Relaxed point defects in SrNb6O16 (Amm2)

Each is one defect in a periodic cell, named by the atoms that it adds and removes. Nearby atoms may have rearranged, and its site needn't be the most stable one. Unless it was free, the lattice is the bulk crystal's, which may come from another functional.

O in place of one Nb atom (Nb17O49Sr3, charge -5), loosely relaxed in r2SCAN:
69
Lattice="-3.8622 -5.1802 7.4196 -3.8622 5.1802 7.4196 -11.5867 0 0" pbc="T T T"
Sr -11.584 -0.022 0.042
O -11.648 -0.137 2.541
O -3.86 -0.085 2.737
O -7.782 0.271 2.704
Nb -5.923 -0.006 2.844
Nb -2.014 0.051 2.882
Nb -9.787 0.028 3.041
O -9.094 -1.87 3.391
O -9.735 1.468 4.168
O -13.534 -1.339 4.278
O -13.452 1.307 4.324
O -5.792 -1.304 4.363
O -5.732 1.281 4.384
O -10.65 -1.009 4.784
Nb -9.777 -3.045 4.854
Nb -5.851 -3.317 4.96
Nb -13.57 -3.226 5.008
Nb -5.82 3.275 4.992
Nb -9.674 3.421 5.011
O -7.756 -3.462 5.112
Nb -13.519 3.34 5.139
O -3.837 -3.487 5.399
O -11.651 -3.407 5.39
O -7.687 3.396 5.44
O -3.874 3.414 5.432
O -11.501 -0.347 5.716
O -7.706 -0.027 5.992
O -3.706 0.025 5.955
Nb -13.48 0.037 6.104
Nb -5.954 -0.028 6.055
O -9.496 -2.497 6.718
O -5.753 -2.053 6.701
O -13.579 -2.006 6.683
O -5.759 1.993 6.662
O -13.278 2.061 6.662
O -9.834 2.37 6.666
Sr -7.785 -5.085 7.401
Sr -11.597 -4.761 7.553
O -5.716 0.034 8.122
O -13.372 0.071 8.127
O -9.883 -0.004 8.245
O -11.528 -2.277 8.485
Nb -9.527 -1.846 8.504
Nb -9.558 1.87 8.468
O -13.414 4.022 8.514
O -7.703 1.931 8.589
O -15.375 2.158 8.63
O -5.903 3.92 8.612
O -5.817 -3.822 8.728
O -7.68 -1.754 8.671
Nb -5.652 2.01 8.651
O -13.701 -3.815 8.792
Nb -13.361 -1.885 8.762
Nb -5.662 -1.858 8.775
O -9.743 3.885 8.815
O -9.455 -3.86 8.902
O -11.54 1.91 8.931
O -15.389 -1.782 8.951
Nb -13.356 2.13 9.008
O -9.714 -1.572 10.605
O -13.079 -1.381 10.577
O -13.921 1.12 10.635
O -9.49 1.545 10.599
O -5.793 1.504 10.587
O -6.001 -1.544 10.669
O -15.445 -1.707 12.292
O -13.57 0.016 13.23
O -9.671 0.015 13.242
O -17.325 -0.013 13.272

O in place of one Nb atom (Nb17O49Sr3, charge -2, atomic moments summing to 0.9 μB), loosely relaxed in r2SCAN:
69
Lattice="-3.8622 -5.1802 7.4196 -3.8622 5.1802 7.4196 -11.5867 0 0" pbc="T T T"
Sr -11.464 0.002 0.031
O -11.43 -0.064 2.589
O -3.863 -0.001 2.606
O -8.089 -0.059 2.814
Nb -1.594 -0.005 2.782
Nb -5.634 0.019 2.852
O -8.973 -0.995 3.044
O -13.542 -1.33 4.194
O -13.479 1.32 4.187
O -5.964 -1.286 4.297
O -5.933 1.318 4.285
O -9.166 -1.278 4.423
O -9.652 1.342 4.387
Nb -9.657 3.183 4.908
Nb -13.563 -3.294 5.002
Nb -13.52 3.279 5.02
Nb -5.794 3.317 5.018
Nb -9.68 -3.393 5.057
Nb -5.816 -3.289 5.092
O -11.626 -3.367 5.322
O -11.594 3.46 5.258
O -7.736 3.424 5.378
O -3.862 3.367 5.4
O -7.698 -3.483 5.463
O -3.883 -3.397 5.463
O -11.616 -0.071 5.846
O -3.945 0.033 5.778
Nb -13.677 -0.025 5.909
Nb -5.951 0.023 6.017
Nb -9.793 0.147 5.966
O -7.77 0.133 6.105
O -13.56 -1.95 6.536
O -13.46 1.885 6.495
O -9.701 -1.966 6.564
O -5.793 -1.95 6.625
O -5.767 2.009 6.627
O -9.812 2.087 6.723
Sr -7.706 5.09 7.433
Sr -11.644 5.154 7.424
O -13.65 0.011 7.948
O -9.603 0.032 8.071
O -5.858 0.007 8.089
O -13.478 3.725 8.091
O -13.435 -3.796 8.344
O -5.757 -3.894 8.611
O -7.749 -2.142 8.598
Nb -13.438 -1.992 8.618
Nb -9.608 -1.899 8.623
Nb -13.458 1.958 8.604
O -7.756 2.158 8.616
O -5.756 3.893 8.609
Nb -5.727 -1.938 8.715
O -11.568 -1.75 8.689
Nb -9.619 1.923 8.748
Nb -5.733 1.945 8.697
O -9.905 -3.875 8.785
O -15.459 -1.95 8.762
O -15.46 1.944 8.804
O -9.886 3.894 8.801
O -11.597 1.784 8.852
O -9.59 -1.505 10.596
O -5.938 -1.498 10.59
O -13.501 -1.448 10.561
O -5.966 1.477 10.583
O -13.562 1.601 10.649
O -9.563 1.505 10.675
O -17.387 0.009 13.076
O -9.623 -0.024 13.233
O -13.536 0.019 13.261

O in place of one Nb atom (Nb17O49Sr3, charge -4, atomic moments summing to 0.8 μB), loosely relaxed in r2SCAN:
69
Lattice="-3.8622 -5.1802 7.4196 -3.8622 5.1802 7.4196 -11.5867 0 0" pbc="T T T"
O -11.624 -0.212 2.597
O -7.765 0.228 2.666
O -3.846 -0.092 2.804
Nb -5.895 -0.033 2.83
Nb -1.995 0.055 2.866
Nb -9.747 0.056 2.966
O -9.23 -1.872 3.404
O -9.709 1.47 4.142
O -13.46 1.306 4.341
O -13.482 -1.265 4.36
O -5.845 -1.3 4.382
O -5.801 1.265 4.39
Nb -9.707 -3.188 4.828
O -10.595 -0.891 4.94
Nb -5.807 -3.326 4.962
Nb -13.545 -3.212 5.02
Nb -5.82 3.269 4.973
Nb -9.663 3.365 5.016
O -7.736 -3.509 5.072
Nb -13.516 3.352 5.126
O -11.622 -3.362 5.342
O -3.83 -3.436 5.42
O -7.689 3.426 5.432
O -3.874 3.4 5.425
O -11.372 -0.297 5.833
O -7.83 -0.027 6.01
O -3.812 0.072 6.024
Nb -6.082 -0.023 6.053
Nb -13.629 0.056 6.095
O -9.468 -2.529 6.697
O -13.561 -1.962 6.67
O -5.812 -2.05 6.704
O -13.306 2.046 6.662
O -5.811 1.996 6.656
O -9.824 2.339 6.667
Sr -7.776 -5.082 7.378
Sr -11.574 -4.774 7.522
Sr -15.441 5.141 7.459
O -5.766 0.043 8.119
O -13.359 0.076 8.106
O -9.913 -0.024 8.246
O -11.523 -2.303 8.471
Nb -9.509 -1.868 8.477
Nb -9.553 1.842 8.48
O -13.402 4.024 8.476
O -7.707 1.909 8.591
Nb -5.659 2.017 8.637
O -15.384 2.153 8.606
O -5.917 3.932 8.623
O -7.674 -1.769 8.698
O -13.711 -3.812 8.774
O -5.773 -3.818 8.759
Nb -13.333 -1.862 8.763
Nb -5.646 -1.838 8.758
O -9.697 3.874 8.801
O -9.437 -3.871 8.905
O -15.376 -1.756 8.89
O -11.538 1.941 8.955
Nb -13.357 2.129 8.976
O -9.714 -1.588 10.592
O -13.085 -1.393 10.572
O -13.897 1.065 10.588
O -9.457 1.546 10.602
O -5.807 1.584 10.595
O -5.964 -1.533 10.667
O -15.44 -1.719 12.338
O -13.57 0.006 13.202
O -9.646 0.018 13.24
O -17.324 0.017 13.251

Sr in place of one O atom (Nb18O47Sr4, charge +2), loosely relaxed in r2SCAN:
69
Lattice="-3.8622 -5.1802 7.4196 -3.8622 5.1802 7.4196 -11.5867 0 0" pbc="T T T"
O -7.715 -0.067 2.473
O -3.85 -0.131 2.493
Nb -5.776 -0.016 2.756
Nb -9.509 0.185 2.798
Nb -2.057 0.21 2.787
Sr -11.594 -2.076 3.185
O -5.792 -1.304 4.228
O -5.764 1.309 4.229
O -13.557 -1.216 4.275
O -9.622 -1.227 4.265
O -13.435 1.36 4.302
O -9.765 1.357 4.28
Nb -5.798 3.301 4.935
Nb -5.805 -3.31 4.983
Nb -9.666 3.305 5.037
Nb -13.507 3.353 4.974
Nb -13.617 -3.319 5.078
Nb -9.555 -3.338 5.076
O -11.578 -3.371 5.25
O -3.845 3.431 5.268
O -3.917 -3.434 5.392
O -7.742 3.378 5.359
O -11.588 3.49 5.414
O -7.68 -3.409 5.46
O -7.732 0.055 5.842
O -11.59 -0.043 5.858
Nb -5.807 0.002 5.921
Nb -13.521 -0.009 5.976
Nb -9.664 0.002 5.993
O -3.864 0.034 5.963
O -13.556 -2.018 6.605
O -9.645 -1.994 6.597
O -5.775 -1.978 6.575
O -13.546 2.036 6.608
O -9.683 1.979 6.598
O -5.749 2.047 6.588
Sr -3.891 5.115 7.328
Sr -11.566 -5.122 7.362
Sr -7.697 5.058 7.374
O -13.318 -0.02 8.026
O -6.001 0.003 7.989
O -9.665 -0.015 8.052
O -9.602 -3.92 8.585
Nb -5.785 -1.851 8.621
Nb -13.454 1.918 8.584
Nb -5.823 1.906 8.575
O -11.593 2.105 8.637
O -7.714 2.133 8.609
O -9.677 3.872 8.556
O -13.826 -3.864 8.711
O -5.535 -3.857 8.673
O -11.611 -2.189 8.651
O -7.707 -2.09 8.716
Nb -9.657 -1.97 8.654
Nb -13.53 -1.862 8.703
O -15.451 -1.675 8.663
O -15.447 1.628 8.701
Nb -9.641 1.948 8.662
O -13.825 3.85 8.841
O -5.495 3.853 8.83
O -9.716 -1.451 10.544
O -13.5 -1.479 10.611
O -5.766 -1.457 10.576
O -9.673 1.482 10.571
O -13.451 1.576 10.624
O -5.863 1.592 10.614
O -17.384 0.034 13.243
O -13.49 0.017 13.229
O -9.671 -0.026 13.151

Sr in place of one O atom (Nb18O47Sr4, charge +4), loosely relaxed in r2SCAN:
69
Lattice="-3.8622 -5.1802 7.4196 -3.8622 5.1802 7.4196 -11.5867 0 0" pbc="T T T"
O -11.562 -0.26 2.58
O -7.683 -0.018 2.639
O -3.823 0.215 2.628
Nb -9.595 -0.075 2.804
Nb -1.861 0.042 2.849
Nb -5.723 0.095 2.779
O -5.696 -1.41 4.112
O -9.731 1.253 4.231
O -9.653 -1.356 4.265
O -13.571 -1.293 4.287
O -13.426 1.308 4.313
O -5.762 1.31 4.314
O -7.626 -3.423 4.905
Nb -13.528 -3.314 4.945
Nb -9.699 3.234 4.931
O -3.868 -3.434 5.013
Nb -9.752 -3.321 4.997
Nb -13.505 3.316 5.125
Nb -5.749 3.356 5.066
O -7.734 3.463 5.057
Nb -5.76 -3.032 5.162
O -11.599 -3.355 5.437
O -11.554 3.464 5.45
O -3.844 3.289 5.52
O -7.701 -0.094 5.816
O -11.567 -0.094 5.949
Nb -9.711 -0.11 5.96
Nb -13.573 -0.004 6.005
O -3.882 0.038 6.009
Nb -5.871 0.129 6.028
O -9.543 1.944 6.525
O -9.511 -2.096 6.601
O -13.594 -2.035 6.598
O -13.385 1.964 6.637
O -5.787 -2.006 6.674
O -6.056 2.059 6.673
Sr -11.551 -5.132 7.396
Sr -7.673 -4.862 7.438
Sr -15.46 5.042 7.462
O -9.625 -0.029 8.026
O -13.372 0.027 8.085
O -5.93 0.043 8.068
Nb -9.604 2.092 8.439
O -15.57 2.113 8.487
O -9.483 3.985 8.487
O -13.585 -3.929 8.64
O -7.631 -2.149 8.648
Nb -13.431 -2.031 8.561
Nb -13.776 1.934 8.645
O -13.346 3.806 8.609
O -9.739 -3.843 8.656
O -5.576 -3.803 8.725
Nb -9.458 -1.907 8.671
O -15.397 -1.722 8.692
O -6.037 3.869 8.653
O -11.552 -1.908 8.792
Nb -6.05 1.965 8.77
Nb -5.637 -1.838 8.855
O -11.272 1.929 9.173
O -7.909 1.778 9.316
O -13.605 -1.512 10.548
Sr -11.605 -0.035 10.484
O -13.678 1.435 10.544
O -9.497 -1.407 10.612
O -5.5 1.475 10.562
O -5.832 -1.454 10.703
O -13.427 0.039 13.093
O -9.633 0.039 13.132
O -17.413 0.022 13.204

Sr in place of one O atom (Nb18O47Sr4, charge +3, atomic moments summing to 0.8 μB), loosely relaxed in r2SCAN:
69
Lattice="-3.8622 -5.1802 7.4196 -3.8622 5.1802 7.4196 -11.5867 0 0" pbc="T T T"
O -3.82 -0.337 2.499
O -7.647 0.347 2.522
Nb -5.67 -0.019 2.744
Nb -9.402 0.126 2.833
Nb -2.055 0.249 2.782
Sr -11.596 -2.046 3.216
O -5.922 -1.297 4.222
O -5.649 1.284 4.206
O -13.579 -1.205 4.313
O -9.583 -1.232 4.27
O -13.487 1.345 4.348
O -9.968 1.304 4.256
Nb -5.804 3.342 4.908
Nb -5.811 -3.261 4.979
Nb -9.69 3.239 5
Nb -13.499 3.367 4.97
Nb -9.567 -3.4 5.088
Nb -13.651 -3.299 5.055
O -3.848 3.442 5.186
O -11.59 -3.343 5.262
O -7.767 3.32 5.314
O -7.669 -3.495 5.389
O -3.943 -3.439 5.449
O -11.588 3.493 5.413
O -7.794 0.18 5.748
O -11.64 -0.128 5.909
Nb -5.975 0.036 5.907
Nb -13.683 -0.01 6.003
Nb -9.82 -0.015 6.008
O -3.926 0.01 6.014
O -13.591 -2.036 6.612
O -9.563 -2.01 6.59
O -5.861 -1.937 6.565
O -9.729 1.964 6.597
O -5.741 2.073 6.562
O -13.565 2.073 6.661
Sr -11.553 -5.03 7.352
Sr -7.689 4.902 7.356
O -6.101 0.043 7.995
O -13.366 -0.037 8.056
O -9.65 -0.018 8.063
O -11.561 -2.305 8.523
Nb -5.736 1.933 8.549
O -7.701 2.323 8.49
O -9.452 -3.946 8.58
Nb -9.493 -1.98 8.648
Nb -5.644 -1.795 8.607
O -15.413 -1.671 8.59
Nb -13.362 1.863 8.609
O -5.6 -3.833 8.655
Nb -13.379 -1.949 8.68
O -15.461 1.654 8.72
Nb -9.523 1.928 8.661
O -11.556 1.985 8.71
O -9.857 3.865 8.651
O -13.885 -3.882 8.797
O -5.44 3.887 8.839
O -7.663 -2.01 8.858
O -13.762 3.872 8.941
O -9.84 -1.467 10.512
O -13.466 -1.528 10.57
O -5.666 -1.462 10.576
O -9.538 1.508 10.565
O -13.501 1.555 10.639
O -5.907 1.631 10.59
O -9.675 -0.05 13.139
O -17.382 0.049 13.231
O -13.499 -0.025 13.225
Sr -7.741 -0.061 14.735

Sr in place of one Nb atom (Nb17O48Sr4, charge -3), loosely relaxed in r2SCAN:
69
Lattice="-3.8622 -5.1802 7.4196 -3.8622 5.1802 7.4196 -11.5867 0 0" pbc="T T T"
Sr -11.534 -0.004 0.037
O -7.736 -0.09 2.582
O -3.836 -0.073 2.583
O -11.564 0.271 2.621
Nb -9.609 -0.006 2.792
Nb -5.744 0.008 2.793
Nb -1.867 -0.011 2.798
O -9.742 -1.314 4.236
O -5.844 -1.182 4.247
O -9.59 1.309 4.176
O -13.461 -1.294 4.261
O -13.609 1.307 4.253
O -5.813 1.314 4.251
Nb -13.501 3.331 4.903
Sr -5.812 -3.438 4.952
Nb -9.679 3.303 4.954
O -3.834 3.385 4.969
Nb -9.659 -3.293 5.117
Nb -13.514 -3.249 5.112
Nb -5.778 3.254 5.076
O -7.749 3.346 5.204
O -11.6 3.217 5.315
O -11.597 -3.557 5.474
O -7.986 -3.553 5.796
O -3.614 -3.43 5.781
O -11.633 0.184 5.842
O -3.888 -0.096 5.901
Nb -9.776 0.018 5.929
O -7.76 0.06 5.87
Nb -5.902 0.037 5.985
Nb -13.626 0.101 5.989
O -9.631 1.996 6.493
O -13.323 -1.852 6.602
O -9.82 -1.909 6.589
O -5.596 1.99 6.635
O -13.688 2.06 6.632
O -5.881 -1.85 6.685
Sr -11.602 4.997 7.407
Sr -7.738 4.953 7.442
O -9.625 0.024 7.937
O -13.56 0.046 8.052
O -5.903 0.064 8.088
O -7.607 2.292 8.406
O -15.466 -2.064 8.525
O -11.545 2.09 8.514
O -13.396 -3.879 8.567
O -5.892 -3.908 8.613
Nb -5.889 -1.971 8.602
Nb -13.589 -1.941 8.639
Nb -9.465 1.972 8.578
O -9.695 3.948 8.626
O -9.721 -3.784 8.65
Nb -13.373 1.906 8.735
O -13.669 3.845 8.673
O -7.767 -1.902 8.804
O -11.637 -1.794 8.764
Nb -9.745 -1.837 8.765
Nb -5.667 1.862 8.811
O -5.563 3.843 8.755
O -15.41 1.77 9.003
O -9.46 1.237 10.198
O -13.661 -1.443 10.531
O -5.584 -1.405 10.512
O -9.741 -1.432 10.62
O -13.246 1.536 10.655
O -6.075 1.528 10.671
O -17.339 -0.105 13.196
O -13.609 -0.126 13.198
O -9.613 -0.356 13.515

Nb in place of one O atom (Nb19O47Sr3, charge +1), loosely relaxed in r2SCAN:
69
Lattice="-3.8622 -5.1802 7.4196 -3.8622 5.1802 7.4196 -11.5867 0 0" pbc="T T T"
O -3.856 -0.097 2.623
O -7.723 0.196 2.618
O -11.572 -0.077 2.658
Nb -5.82 0.014 2.807
Nb -1.946 0.007 2.806
Nb -9.676 0.06 2.871
O -9.488 -1.357 4.216
O -13.539 -1.311 4.241
O -5.844 -1.327 4.257
O -13.426 1.311 4.279
O -9.714 1.332 4.333
O -5.707 1.288 4.267
Nb -9.612 -3.366 4.984
Nb -13.546 -3.28 5.004
Nb -5.782 -3.276 4.984
Nb -9.579 3.312 5.043
Nb -13.575 3.389 4.951
O -11.611 -3.373 5.145
Nb -5.827 3.315 5.073
O -3.878 3.516 5.078
O -7.676 -3.491 5.307
O -3.923 -3.433 5.471
O -11.569 3.471 5.543
O -7.783 3.27 5.629
O -11.501 -0.166 5.857
O -3.855 -0.094 5.879
O -7.667 0.261 5.899
Nb -9.467 -0.184 5.969
Nb -13.503 -0.033 5.959
Nb -5.712 0.02 5.982
O -9.58 -2.116 6.618
O -13.525 -2.042 6.578
O -5.926 -1.963 6.622
Nb -11.46 1.747 6.592
O -5.555 2.035 6.594
O -13.691 2.064 6.601
Sr -15.45 -5.152 7.433
Sr -11.595 -4.835 7.467
Sr -7.732 5.128 7.451
O -9.52 -0.052 8.043
O -13.454 0.008 7.998
O -5.818 0.048 8.028
O -7.698 2.129 8.29
O -11.622 -2.089 8.514
O -5.793 -3.854 8.649
O -15.493 -1.861 8.625
Nb -5.924 -1.912 8.644
O -11.538 1.854 8.62
O -13.417 3.87 8.641
O -9.769 3.861 8.629
O -5.727 3.88 8.639
O -13.628 -3.865 8.665
O -9.519 -3.855 8.677
Nb -13.642 -1.895 8.697
Nb -9.498 1.926 8.698
Nb -5.759 1.932 8.718
Nb -13.553 1.97 8.716
Nb -9.777 -1.912 8.756
O -15.461 1.904 8.939
O -7.749 -1.869 8.966
O -13.487 -1.551 10.595
O -9.98 -1.538 10.647
O -5.6 -1.44 10.589
O -13.388 1.409 10.575
O -9.595 1.414 10.581
O -6.131 1.531 10.57
O -9.689 -0.06 13.221
O -17.374 0.036 13.203
O -13.529 0.038 13.224

Nb in place of one O atom (Nb19O47Sr3, charge +3), loosely relaxed in r2SCAN:
69
Lattice="-3.8622 -5.1802 7.4196 -3.8622 5.1802 7.4196 -11.5867 0 0" pbc="T T T"
O -7.717 0.077 2.542
O -11.582 -0.005 2.619
O -3.865 -0.004 2.622
Nb -9.669 0.007 2.778
Nb -5.813 0.025 2.835
Nb -1.951 0.065 2.78
O -9.532 -1.403 4.137
O -13.57 -1.325 4.191
O -9.573 1.314 4.225
O -5.832 -1.297 4.265
O -13.48 1.305 4.277
O -5.798 1.329 4.264
Nb -9.645 -3.421 4.983
Nb -13.536 -3.262 4.974
Nb -9.609 3.197 5.018
Nb -5.861 3.343 5.005
Nb -13.596 3.357 5.001
Nb -5.777 -3.255 5.1
O -3.85 3.42 5.169
O -7.703 -3.497 5.338
O -11.618 -3.342 5.281
O -3.861 -3.462 5.507
O -7.798 3.276 5.564
O -11.548 -0.127 5.666
Nb -9.513 -0.174 5.82
O -11.487 3.1 5.792
Nb -13.571 -0.067 5.898
O -3.866 -0.052 5.872
O -7.705 0.178 5.944
Nb -5.756 0.067 5.993
O -13.529 -1.968 6.576
O -9.58 -2.046 6.595
O -5.876 -1.931 6.619
O -13.589 1.993 6.639
O -5.628 2.05 6.586
Nb -11.462 1.447 6.954
Sr -3.86 -5.158 7.407
Sr -11.578 -5.001 7.441
Sr -7.746 5.159 7.419
O -9.946 0.163 7.884
O -13.147 0.096 7.963
O -5.766 0.069 8.012
O -7.74 1.943 8.331
O -13.587 -3.828 8.624
O -5.812 -3.789 8.645
O -11.585 -2.041 8.628
O -15.439 -1.765 8.575
O -13.524 3.881 8.569
O -9.635 3.881 8.628
O -5.785 3.896 8.62
O -9.546 -3.809 8.664
Nb -13.546 -1.892 8.68
Nb -9.683 -1.908 8.657
Nb -5.823 -1.836 8.698
Nb -5.807 1.974 8.683
O -7.741 -1.668 8.832
Nb -13.61 1.977 8.794
O -15.481 1.879 8.863
Nb -9.52 1.972 8.864
O -11.573 2.067 8.908
O -13.573 -1.537 10.614
O -9.837 -1.465 10.607
O -5.565 -1.472 10.627
O -13.529 1.295 10.614
O -6.052 1.508 10.565
O -9.503 1.441 10.692
O -17.282 -0.033 13.15
O -13.593 -0.047 13.153
O -9.675 -0.046 13.207

Nb in place of one O atom (Nb19O47Sr3, charge +5), loosely relaxed in r2SCAN:
69
Lattice="-3.8622 -5.1802 7.4196 -3.8622 5.1802 7.4196 -11.5867 0 0" pbc="T T T"
O -7.739 -0.244 2.609
O -3.776 -0.133 2.556
Nb -9.546 0.119 2.835
Nb -5.753 0.055 2.778
Nb -1.952 0.142 2.798
Nb -11.583 -2.117 3.072
O -5.744 -1.313 4.23
O -13.212 -1.241 4.26
O -9.98 -1.246 4.253
O -13.384 1.329 4.318
O -9.742 1.335 4.3
O -5.78 1.295 4.251
Nb -5.791 -3.283 4.889
O -11.576 -3.203 4.91
Nb -13.517 3.334 4.909
Nb -9.672 3.314 5.012
Nb -5.81 3.366 4.988
Nb -13.588 -3.332 5.096
Nb -9.568 -3.318 5.101
O -3.888 -3.453 5.209
O -7.686 -3.406 5.293
O -3.823 3.485 5.277
O -11.584 3.404 5.401
O -7.74 3.466 5.378
O -7.729 -0.047 5.783
Nb -5.864 -0.038 5.914
O -3.836 -0.032 5.883
Nb -13.556 -0.006 5.986
Nb -9.733 0.017 6.029
O -11.584 0.087 6.09
O -13.532 -2.04 6.59
O -9.67 -2.016 6.589
O -5.766 -2.035 6.568
O -9.591 1.989 6.616
O -5.723 2.044 6.601
O -13.624 2.059 6.639
Sr -7.73 -5.109 7.37
Sr -11.578 4.98 7.464
O -5.957 -0.036 8.001
O -13.412 -0.029 8.053
O -9.554 0.003 8.072
O -7.75 -2.259 8.626
Nb -5.938 -1.955 8.581
Nb -13.409 1.843 8.567
Nb -5.863 1.826 8.561
Nb -9.633 2.007 8.642
O -11.592 2.286 8.563
O -9.569 3.913 8.585
O -13.719 -3.919 8.715
O -9.729 -3.905 8.693
O -5.478 -3.913 8.693
O -11.634 -2.035 8.651
Nb -13.684 -1.916 8.708
Nb -9.806 -1.892 8.689
O -15.494 -1.752 8.664
O -7.673 2.175 8.706
O -15.435 1.698 8.908
O -14.012 3.787 8.989
O -5.277 3.781 8.983
O -5.814 -1.461 10.526
O -9.733 1.437 10.502
O -13.501 -1.483 10.603
O -9.649 -1.482 10.576
O -13.546 1.735 10.593
O -5.702 1.729 10.589
O -9.658 0.011 13.181
O -17.281 0.056 13.226
O -13.591 0.073 13.239
Sr -7.71 -0.064 14.716

Nb in place of one O atom (Nb19O47Sr3, charge +7), loosely relaxed in r2SCAN:
69
Lattice="-3.8622 -5.1802 7.4196 -3.8622 5.1802 7.4196 -11.5867 0 0" pbc="T T T"
O -11.545 -0.139 2.522
O -3.833 0.074 2.585
O -7.677 0.019 2.746
Nb -9.524 -0.123 2.765
Nb -5.687 0.116 2.792
Nb -1.814 0.051 2.834
O -9.657 -1.399 4.238
O -5.713 -1.336 4.224
O -9.767 1.285 4.213
O -13.565 -1.302 4.277
O -13.443 1.3 4.311
O -5.723 1.387 4.262
Nb -13.565 -3.296 4.887
Nb -9.737 3.114 4.939
Nb -9.757 -3.352 5.022
Nb -5.783 -3.045 5.129
Nb -13.452 3.336 5.085
Nb -5.683 3.439 5.066
O -11.584 -3.369 5.227
O -3.897 -3.436 5.208
O -3.819 3.308 5.262
O -11.507 3.391 5.502
O -7.698 -0.04 5.703
Nb -9.708 -0.138 5.913
Nb -13.6 0.002 5.972
O -11.539 -0.026 5.983
O -3.885 -0.047 6.005
Nb -5.9 0.145 5.955
O -9.443 -2.181 6.616
O -13.408 -2.04 6.604
O -13.468 2.004 6.648
O -9.385 1.991 6.56
O -6.085 2.127 6.612
O -6.103 -2.138 6.679
Sr -15.412 -5.102 7.44
Sr -11.537 -5.124 7.382
Sr -7.704 -4.944 7.449
O -9.43 -0.079 7.886
O -13.459 0.021 8.039
O -5.919 0.027 7.987
Nb -13.602 -1.998 8.532
O -15.449 -1.949 8.497
Nb -9.567 1.984 8.504
Nb -13.79 1.883 8.642
O -15.576 2.062 8.641
O -9.728 3.871 8.616
O -5.97 3.863 8.648
O -13.389 -3.88 8.672
O -9.783 -3.767 8.685
O -5.743 -3.771 8.744
Nb -9.533 -1.833 8.749
Nb -6.015 1.991 8.691
O -13.263 3.745 8.667
Nb -5.786 -1.824 8.846
O -7.722 -1.992 9.104
O -11.569 -1.497 9.062
O -7.895 1.813 9.285
O -11.067 1.278 9.424
O -13.582 -1.308 10.536
O -13.382 1.238 10.504
O -5.666 1.42 10.54
O -9.74 -0.955 10.638
Nb -11.793 -0.218 10.571
O -17.101 -1.442 10.672
O -11.347 1.36 12.052
O -11.647 -1.492 12.183
O -13.453 0.052 13.135
O -17.369 0.007 13.168
O -9.608 -0.062 13.334

Nb in place of one O atom (Nb19O47Sr3, charge +4, atomic moments summing to 0.8 μB), loosely relaxed in r2SCAN:
69
Lattice="-3.8622 -5.1802 7.4196 -3.8622 5.1802 7.4196 -11.5867 0 0" pbc="T T T"
O -11.586 -0.032 2.613
O -3.872 -0.048 2.624
O -7.717 0.108 2.56
Nb -9.682 0.01 2.769
Nb -1.966 0.066 2.758
Nb -5.825 0.008 2.867
O -9.534 -1.402 4.137
O -13.573 -1.323 4.199
O -9.633 1.329 4.227
O -5.863 -1.307 4.292
O -13.499 1.298 4.258
O -5.771 1.333 4.27
Nb -9.586 3.262 4.886
Nb -9.637 -3.403 4.991
Nb -13.53 -3.275 4.962
Nb -13.581 3.355 5.003
Nb -5.851 3.35 4.985
Nb -5.77 -3.25 5.185
O -3.837 3.422 5.161
O -11.608 -3.34 5.285
O -7.701 -3.498 5.36
O -3.845 -3.463 5.544
O -7.8 3.255 5.506
O -11.574 -0.111 5.701
Nb -9.544 -0.196 5.816
O -11.407 3.088 5.773
Nb -13.631 -0.058 5.872
O -3.89 -0.063 5.881
O -7.732 0.238 5.932
Nb -5.816 0.086 6.011
O -13.523 -1.963 6.561
O -9.574 -2.042 6.604
O -5.885 -1.91 6.643
O -13.531 1.992 6.599
O -5.636 2.059 6.592
Nb -11.45 1.465 6.96
Sr -11.562 -5.019 7.446
Sr -7.766 5.094 7.421
Sr -15.438 5.159 7.406
O -13.169 0.099 7.934
O -9.917 0.236 7.867
O -5.767 0.073 8.022
O -7.753 1.964 8.353
O -13.584 -3.841 8.62
O -5.827 -3.783 8.645
O -11.584 -2.049 8.584
Nb -13.591 -1.907 8.595
O -15.445 -1.779 8.571
O -13.499 3.852 8.586
O -5.777 3.895 8.61
O -9.528 -3.825 8.676
Nb -9.722 -1.943 8.654
Nb -5.876 -1.828 8.734
Nb -5.832 1.979 8.674
O -9.659 3.843 8.673
O -7.75 -1.644 8.843
O -15.477 1.881 8.845
Nb -13.627 1.942 8.798
O -11.554 2.029 8.908
Nb -9.511 1.947 8.978
O -13.502 -1.42 10.544
O -17.109 -1.47 10.63
O -9.84 -1.447 10.595
O -13.51 1.313 10.613
O -6.038 1.498 10.562
O -9.416 1.428 10.763
O -13.581 -0.045 13.134
O -9.676 -0.054 13.224
O -17.262 -0.044 13.154
